Relaxed structures: P2/c MgWO4(010) on P42/mnm TiO2(100)

3 cells of MgWO4(010) on 5 of TiO2(100), with [100] along [010]; the film is strained by +0.5% and −1.6% in the plane and +0.8% along its normal. The learned potential PET-MAD placed the film on the substrate, for up to three pairs of terminations. DFT then relaxed up to 6 Å on each side of the interface, with the rest of the substrate held and the rest of the film rigid, and the same atoms of each slab alone.

The interface (24 Mg, 176 O, 40 Ti and 24 W atoms), relaxed in r2SCAN+rVV10:
264
Lattice="0 4.5875 0 -14.787 0 0 0 0 56" pbc="T T F"
O -11.831 1.715 7.372
O -8.874 1.715 7.372
O -5.917 1.715 7.372
O -2.959 1.715 7.372
O -0.002 1.715 7.372
Ti -13.312 2.211 8.347
Ti -10.354 2.211 8.347
Ti -7.397 2.211 8.347
Ti -4.44 2.211 8.347
Ti -1.482 2.211 8.347
O -14.784 3.413 9.129
O -11.827 3.413 9.129
O -8.87 3.413 9.129
O -5.912 3.413 9.129
O -2.955 3.413 9.129
O -13.307 1.005 9.716
O -10.35 1.005 9.716
O -7.393 1.005 9.716
O -4.435 1.005 9.716
O -1.478 1.005 9.716
Ti -11.839 4.555 10.589
Ti -8.882 4.555 10.589
Ti -5.924 4.555 10.589
Ti -2.967 4.555 10.589
Ti -0.01 4.555 10.589
O -13.309 3.74 11.484
O -10.352 3.74 11.484
O -7.394 3.74 11.484
O -4.437 3.74 11.484
O -1.479 3.74 11.484
O -11.829 1.45 11.998
O -8.872 1.45 11.998
O -5.914 1.45 11.998
O -2.957 1.45 11.998
O 0 1.45 11.998
Ti -13.308 2.294 12.903
Ti -10.351 2.294 12.903
Ti -7.394 2.294 12.903
Ti -4.436 2.294 12.903
Ti -1.479 2.294 12.903
O -11.83 3.192 13.8
O -8.872 3.192 13.8
O -5.915 3.192 13.8
O -2.957 3.192 13.8
O 0 3.192 13.8
O -13.308 0.898 14.298
O -10.351 0.898 14.298
O -7.394 0.898 14.298
O -4.436 0.898 14.298
O -1.479 0.898 14.298
Ti -11.83 0 15.196
Ti -8.872 0 15.196
Ti -5.915 0 15.196
Ti -2.957 0 15.196
Ti 0 0 15.196
O -13.308 3.689 16.094
O -10.351 3.689 16.094
O -7.394 3.689 16.094
O -4.436 3.689 16.094
O -1.479 3.689 16.094
O -11.83 1.396 16.592
O -8.872 1.396 16.592
O -5.915 1.396 16.592
O -2.957 1.396 16.592
O 0 1.396 16.592
Ti -13.308 2.294 17.49
Ti -10.351 2.294 17.49
Ti -7.394 2.294 17.49
Ti -4.436 2.294 17.49
Ti -1.479 2.294 17.49
O -11.83 3.192 18.388
O -8.872 3.192 18.388
O -5.915 3.192 18.388
O -2.957 3.192 18.388
O 0 3.192 18.388
O -13.308 0.898 18.886
O -10.351 0.898 18.886
O -7.394 0.898 18.886
O -4.436 0.898 18.886
O -1.479 0.898 18.886
Ti -11.83 0 19.784
Ti -8.872 0 19.784
Ti -5.915 0 19.784
Ti -2.957 0 19.784
Ti 0 0 19.784
O -10.357 3.717 20.648
O -13.308 3.7 20.661
O -7.391 3.697 20.662
O -4.42 3.73 20.668
O -1.496 3.706 20.679
O -11.845 1.425 21.215
O -8.872 1.406 21.206
O -5.912 1.398 21.224
O -2.937 1.459 21.217
O -0.017 1.367 21.277
Ti -7.397 2.248 21.993
Ti -13.285 2.281 22.075
Ti -1.515 2.262 22.13
Ti -10.383 2.295 22.166
Ti -4.399 2.309 22.173
O -0.02 3.334 22.798
O -8.893 3.331 22.861
O -5.891 3.321 22.858
O -11.807 3.348 22.952
O -2.969 3.318 23.106
O -4.376 1.083 23.519
O -10.356 1.108 23.564
O -13.286 1.168 23.618
O -7.427 1.151 23.585
O -1.555 1.097 23.677
Ti -14.771 4.513 24.147
Ti -5.969 4.576 24.175
Ti -8.833 4.47 24.274
Ti -11.879 4.563 24.461
Ti -2.918 4.529 24.621
O -13.37 3.741 25.011
O -7.366 3.699 24.997
O -1.29 3.714 25.211
O -10.31 3.953 25.307
O -4.632 4.223 25.396
O -12.125 0.555 26.737
O -2.492 0.461 26.774
O -7.129 0.53 27.008
O -13.958 2.617 27.071
O -4.079 2.595 27.123
O -8.88 2.668 27.075
Mg -10.518 3.828 27.34
Mg -5.619 3.834 27.335
Mg -0.822 3.791 27.279
W -13.013 1.492 28.017
W -8.046 1.547 28.133
W -3.199 1.468 28.117
O -14.535 0.428 28.46
O -9.598 0.499 28.537
O -1.64 2.486 28.5
O -11.505 2.553 28.496
O -4.69 0.432 28.609
O -6.526 2.592 28.62
O -2.22 0.431 29.682
O -12.102 0.477 29.658
O -13.936 2.467 29.744
O -7.173 0.519 29.794
O -9.027 2.526 29.793
O -4.061 2.48 29.806
W -0.682 1.483 30.147
W -10.562 1.502 30.154
W -5.627 1.518 30.232
Mg -13.023 3.796 30.999
Mg -8.1 3.809 31.046
Mg -3.165 3.803 31.033
O -14.754 0.289 31.271
O -9.852 0.318 31.29
O -4.887 0.32 31.337
O -1.45 2.64 31.266
O -11.331 2.667 31.273
O -6.379 2.688 31.35
O -12.304 0.325 32.685
O -7.375 0.325 32.685
O -2.446 0.325 32.685
O -13.757 2.672 32.685
O -8.828 2.672 32.685
O -3.899 2.672 32.685
Mg -10.568 3.789 32.954
Mg -5.639 3.789 32.954
Mg -0.71 3.789 32.954
W -13.034 1.497 33.822
W -8.104 1.497 33.822
W -3.175 1.497 33.822
O -14.589 0.484 34.24
O -9.66 0.484 34.24
O -4.731 0.484 34.24
O -11.478 2.51 34.244
O -6.549 2.51 34.244
O -1.62 2.51 34.244
O -12.124 0.483 35.454
O -7.195 0.483 35.454
O -2.266 0.483 35.454
O -13.941 2.509 35.453
O -9.012 2.509 35.453
O -4.083 2.509 35.453
W -10.569 1.497 35.874
W -5.64 1.497 35.874
W -0.711 1.497 35.874
Mg -13.033 3.79 36.742
Mg -8.104 3.79 36.742
Mg -3.175 3.79 36.742
O -14.77 0.325 37.011
O -9.841 0.325 37.011
O -4.912 0.325 37.011
O -11.293 2.671 37.012
O -6.364 2.671 37.012
O -1.435 2.671 37.012
O -12.304 0.325 38.383
O -7.375 0.325 38.383
O -2.446 0.325 38.383
O -13.757 2.672 38.383
O -8.828 2.672 38.383
O -3.899 2.672 38.383
Mg -10.568 3.789 38.652
Mg -5.639 3.789 38.652
Mg -0.71 3.789 38.652
W -13.034 1.497 39.519
W -8.104 1.497 39.519
W -3.175 1.497 39.519
O -14.589 0.484 39.938
O -9.66 0.484 39.938
O -4.731 0.484 39.938
O -11.478 2.51 39.942
O -6.549 2.51 39.942
O -1.62 2.51 39.942
O -12.124 0.483 41.152
O -7.195 0.483 41.152
O -2.266 0.483 41.152
O -13.941 2.509 41.151
O -9.012 2.509 41.151
O -4.083 2.509 41.151
W -10.569 1.497 41.572
W -5.64 1.497 41.572
W -0.711 1.497 41.572
Mg -13.033 3.79 42.44
Mg -8.104 3.79 42.44
Mg -3.175 3.79 42.44
O -14.77 0.325 42.709
O -9.841 0.325 42.709
O -4.912 0.325 42.709
O -11.293 2.671 42.71
O -6.364 2.671 42.71
O -1.435 2.671 42.71
O -12.283 0.319 44.076
O -7.354 0.319 44.076
O -2.425 0.319 44.076
O -13.78 2.679 44.075
O -8.851 2.679 44.075
O -3.922 2.679 44.075
Mg -10.569 3.79 44.372
Mg -5.64 3.79 44.372
Mg -0.711 3.79 44.372
W -13.033 1.498 45.187
W -8.104 1.498 45.187
W -3.175 1.498 45.187
O -14.555 0.482 45.652
O -9.626 0.482 45.652
O -4.697 0.482 45.652
O -11.516 2.517 45.655
O -6.587 2.517 45.655
O -1.658 2.517 45.655
O -12.075 0.474 46.834
O -7.146 0.474 46.834
O -2.217 0.474 46.834
O -13.995 2.522 46.834
O -9.066 2.522 46.834
O -4.137 2.522 46.834
W -10.569 1.496 47.352
W -5.64 1.496 47.352
W -0.711 1.496 47.352
Mg -13.033 3.79 47.906
Mg -8.104 3.79 47.906
Mg -3.175 3.79 47.906
O -14.607 0.389 48.422
O -9.678 0.389 48.422
O -4.749 0.389 48.422
O -11.457 2.605 48.425
O -6.528 2.605 48.425
O -1.599 2.605 48.425

The strained slab of P2/c MgWO4(010) alone (24 Mg, 96 O and 24 W atoms), relaxed in r2SCAN+rVV10:
144
Lattice="0 4.5875 0 -14.787 0 0 0 0 34.56" pbc="T T F"
O -13.931 2.704 6.55
O -9.002 2.704 6.55
O -4.073 2.704 6.55
O -12.171 0.486 6.55
O -7.242 0.486 6.55
O -2.313 0.486 6.55
Mg -10.587 3.889 7.049
Mg -5.658 3.889 7.049
Mg -0.729 3.889 7.049
W -13.051 1.596 7.627
W -8.122 1.596 7.627
W -3.193 1.596 7.627
O -14.561 0.568 8.134
O -9.632 0.568 8.134
O -4.703 0.568 8.134
O -11.542 2.622 8.135
O -6.613 2.622 8.135
O -1.684 2.622 8.135
O -12.117 0.58 9.32
O -7.188 0.58 9.32
O -2.259 0.58 9.32
O -13.986 2.609 9.32
O -9.057 2.609 9.32
O -4.128 2.609 9.32
W -10.586 1.594 9.776
W -5.657 1.594 9.776
W -0.728 1.594 9.776
Mg -13.05 3.888 10.604
Mg -8.121 3.888 10.604
Mg -3.192 3.888 10.604
O -14.769 0.414 10.89
O -9.84 0.414 10.89
O -4.911 0.414 10.89
O -11.332 2.774 10.89
O -6.403 2.774 10.89
O -1.474 2.774 10.89
O -12.322 0.422 12.268
O -7.393 0.422 12.268
O -2.464 0.422 12.268
O -13.776 2.769 12.268
O -8.847 2.769 12.268
O -3.918 2.769 12.268
Mg -10.587 3.885 12.537
Mg -5.658 3.885 12.537
Mg -0.729 3.885 12.537
W -13.052 1.593 13.405
W -8.123 1.593 13.405
W -3.194 1.593 13.405
O -14.607 0.58 13.823
O -9.678 0.58 13.823
O -4.749 0.58 13.823
O -11.496 2.607 13.827
O -6.567 2.607 13.827
O -1.638 2.607 13.827
O -12.143 0.579 15.037
O -7.214 0.579 15.037
O -2.285 0.579 15.037
O -13.96 2.605 15.037
O -9.031 2.605 15.037
O -4.102 2.605 15.037
W -10.588 1.594 15.457
W -5.659 1.594 15.457
W -0.73 1.594 15.457
Mg -13.051 3.886 16.325
Mg -8.122 3.886 16.325
Mg -3.193 3.886 16.325
O -9.859 0.421 16.594
O -4.93 0.421 16.594
O -0.001 0.421 16.594
O -11.311 2.767 16.596
O -6.382 2.767 16.596
O -1.453 2.767 16.596
O -12.322 0.422 17.966
O -7.393 0.422 17.966
O -2.464 0.422 17.966
O -13.776 2.769 17.966
O -8.847 2.769 17.966
O -3.918 2.769 17.966
Mg -10.587 3.885 18.235
Mg -5.658 3.885 18.235
Mg -0.729 3.885 18.235
W -13.052 1.593 19.103
W -8.123 1.593 19.103
W -3.194 1.593 19.103
O -14.607 0.58 19.521
O -9.678 0.58 19.521
O -4.749 0.58 19.521
O -11.496 2.607 19.525
O -6.567 2.607 19.525
O -1.638 2.607 19.525
O -12.143 0.579 20.735
O -7.214 0.579 20.735
O -2.285 0.579 20.735
O -13.96 2.605 20.734
O -9.031 2.605 20.734
O -4.102 2.605 20.734
W -10.588 1.594 21.155
W -5.659 1.594 21.155
W -0.73 1.594 21.155
Mg -13.051 3.886 22.023
Mg -8.122 3.886 22.023
Mg -3.193 3.886 22.023
O -9.859 0.421 22.292
O -4.93 0.421 22.292
O -0.001 0.421 22.292
O -11.311 2.767 22.293
O -6.382 2.767 22.293
O -1.453 2.767 22.293
O -12.302 0.415 23.659
O -7.373 0.415 23.659
O -2.444 0.415 23.659
O -13.799 2.775 23.658
O -8.87 2.775 23.658
O -3.941 2.775 23.658
Mg -10.587 3.886 23.955
Mg -5.658 3.886 23.955
Mg -0.729 3.886 23.955
W -13.052 1.594 24.77
W -8.123 1.594 24.77
W -3.194 1.594 24.77
O -14.573 0.578 25.235
O -9.645 0.578 25.235
O -4.715 0.578 25.235
O -11.534 2.614 25.238
O -6.605 2.614 25.238
O -1.676 2.614 25.238
O -12.093 0.571 26.417
O -7.164 0.571 26.417
O -2.235 0.571 26.417
O -14.014 2.618 26.417
O -9.085 2.618 26.417
O -4.156 2.618 26.417
W -10.588 1.593 26.936
W -5.659 1.593 26.936
W -0.73 1.593 26.936
Mg -13.051 3.886 27.489
Mg -8.122 3.886 27.489
Mg -3.193 3.886 27.489
O -14.625 0.485 28.005
O -9.696 0.485 28.005
O -4.767 0.485 28.005
O -11.475 2.701 28.008
O -6.546 2.701 28.008
O -1.617 2.701 28.008
